Relaxed surfaces of Ga2O6Li2BNa (Cmc21)

Miller indices refer to the conventional cell with roughly a = 3.1 Å, b = 34.2 Å, c = 5.0 Å. A slab's termination, or an adsorbate's site, needn't be the most stable one. Unless it was free, the lattice is the bulk crystal's, which may come from another functional.

A (010) slab (2 B, 4 Ga, 4 Li, 2 Na and 12 O atoms), relaxed in r2SCAN+rVV10 with the first 8 atoms held:
24
Lattice="3.1245 0 0 0 4.8645 0 0 0 29.7483" pbc="T T F"
Na 0 2.432 12.963
O 1.562 0.819 13.359
B 1.562 0.058 14.432
O 1.562 3.528 14.382
O 1.562 0.622 15.762
Ga 1.562 2.493 15.898
Li 0 0.016 16.826
O 0 2.906 16.814
O 1.562 0.496 7.418
Li 1.562 2.392 7.565
Ga 0 0.08 8.299
O 0 3.064 8.474
O 0 1.102 9.845
B 0 2.492 9.814
O 0 3.255 10.881
Na 1.562 0.007 11.264
O 0 0.467 18.712
Li 0 2.407 18.668
Ga 1.562 4.806 19.563
O 1.562 2.963 19.668
O 1.562 0.532 21.332
Ga 1.562 2.393 21.445
Li 0 4.775 22.205
O 0 2.908 22.265

A (010) slab (2 B, 4 Ga, 4 Li, 2 Na and 12 O atoms), relaxed in r2SCAN+rVV10:
24
Lattice="3.1245 0 0 0 4.8645 0 0 0 29.8975" pbc="T T F"
Na 1.562 2.385 7.503
O 0 0.825 7.797
O 0 3.527 8.827
B 0 0.066 8.864
O 0 0.623 10.206
Ga 0 2.495 10.352
Li 1.562 0.021 11.269
O 1.562 2.911 11.265
Li 1.562 2.412 13.116
O 1.562 0.471 13.154
Ga 0 4.821 14.016
O 0 2.973 14.125
O 0 0.541 15.772
Ga 0 2.388 15.882
O 1.562 2.903 16.743
Li 1.562 4.844 16.782
O 1.562 0.479 18.633
Li 1.562 2.454 18.629
Ga 0 0.063 19.545
O 0 3.056 19.692
B 0 2.498 21.034
O 0 1.095 21.07
O 0 3.257 22.1
Na 1.562 4.817 22.394

A (010) slab (4 B, 8 Ga, 8 Li, 4 Na and 24 O atoms), relaxed in r2SCAN+rVV10 with the first 28 atoms held:
48
Lattice="3.1245 0 0 0 4.8645 0 0 0 46.6647" pbc="T T F"
Ga 0 4.816 14.017
O 0 2.968 14.124
O 0 0.535 15.773
Ga 0 2.383 15.88
O 1.562 2.898 16.742
Li 1.562 4.84 16.785
O 1.562 0.474 18.636
Li 1.562 2.448 18.624
Ga 0 0.061 19.553
O 0 3.054 19.689
B 0 2.49 21.019
O 0 1.095 21.069
O 0 3.251 22.092
Na 1.562 4.864 22.487
Na 0 2.432 24.177
O 1.562 0.819 24.573
B 1.562 0.058 25.646
O 1.562 3.528 25.596
O 1.562 0.622 26.976
Ga 1.562 2.493 27.112
Li 0 0.016 28.04
O 0 2.906 28.028
O 0 0.465 29.922
Li 0 2.407 29.879
Ga 1.562 4.816 30.784
O 1.562 2.968 30.891
O 1.562 0.535 32.541
Ga 1.562 2.383 32.648
Na 1.562 2.379 7.503
O 0 0.82 7.797
O 0 3.523 8.827
B 0 0.061 8.863
O 0 0.619 10.206
Ga 0 2.491 10.351
Li 1.562 0.017 11.269
O 1.562 2.907 11.264
Li 1.562 2.408 13.115
O 1.562 0.466 13.155
O 0 2.898 33.51
Li 0 4.84 33.549
O 0 0.474 35.401
Li 0 2.449 35.395
Ga 1.562 0.058 36.313
O 1.562 3.051 36.459
O 1.562 1.09 37.838
B 1.562 2.494 37.801
O 1.562 3.252 38.868
Na 0 4.811 39.161
